Relaxed crystal structures

V2WRu (Fm-3m), relaxed in r2SCAN:
{"group": "Fm-3m", "cell": {"a": 6.051}, "sites": [["Ru", "4a", 0, 0, 0], ["W", "4b", 0.5, 0.5, 0.5], ["V", "8c", 0.25, 0.25, 0.25]]}

V2WRe2 (I4mm), no spin, relaxed in r2SCAN:
{"group": "I4mm", "cell": {"a": 3.054, "c": 15.278}, "sites": [["W", "2a", 0, 0, 0], ["V", "2a", 0, 0, 0.6021], ["Re", "2a", 0, 0, 0.1995], ["V", "2a", 0, 0, 0.7971], ["Re", "2a", 0, 0, 0.3969]]}

V3Re2Ru2Al (R-3m), relaxed in r2SCAN:
{"group": "R-3m", "cell": {"a": 4.231, "c": 20.99}, "sites": [["Al", "3a", 0, 0, 0], ["Re", "6c", 0, 0, 0.1263], ["V", "6c", 0, 0, 0.2513], ["Ru", "6c", 0, 0, 0.3766], ["V", "3b", 0, 0, 0.5]]}

TaV2Re3 (P4/mmm), no spin, relaxed in r2SCAN:
{"group": "P4/mmm", "cell": {"a": 3.079, "c": 9.258}, "sites": [["Ta", "1a", 0, 0, 0], ["Re", "2h", 0.5, 0.5, 0.1774], ["V", "2g", 0, 0, 0.3383], ["Re", "1d", 0.5, 0.5, 0.5]]}

V3Re3RuSi (R3m), relaxed in r2SCAN:
{"group": "R3m", "cell": {"a": 4.229, "c": 20.832}, "sites": [["Si", "3a", 0, 0, 0], ["Re", "3a", 0, 0, 0.1249], ["V", "3a", 0, 0, 0.2515], ["Ru", "3a", 0, 0, 0.3753], ["V", "3a", 0, 0, 0.5012], ["Re", "3a", 0, 0, 0.6244], ["V", "3a", 0, 0, 0.7495], ["Re", "3a", 0, 0, 0.8748]]}

V3Re3RuSi (R-3m), no spin, relaxed in r2SCAN:
{"group": "R-3m", "cell": {"a": 8.501, "c": 5.151}, "sites": [["Si", "3a", 0, 0, 0], ["Ru", "3b", 0, 0, 0.5], ["V", "9e", 0.5, 0, 0], ["Re", "9d", 0.5, 0, 0.5]]}

V3Re3FeSi (R3m), relaxed in r2SCAN:
{"group": "R3m", "cell": {"a": 4.189, "c": 20.629}, "sites": [["Si", "3a", 0, 0, 0], ["Re", "3a", 0, 0, 0.122], ["V", "3a", 0, 0, 0.2518], ["Fe", "3a", 0, 0, 0.3739], ["V", "3a", 0, 0, 0.498], ["Re", "3a", 0, 0, 0.624], ["V", "3a", 0, 0, 0.7459], ["Re", "3a", 0, 0, 0.8734]]}
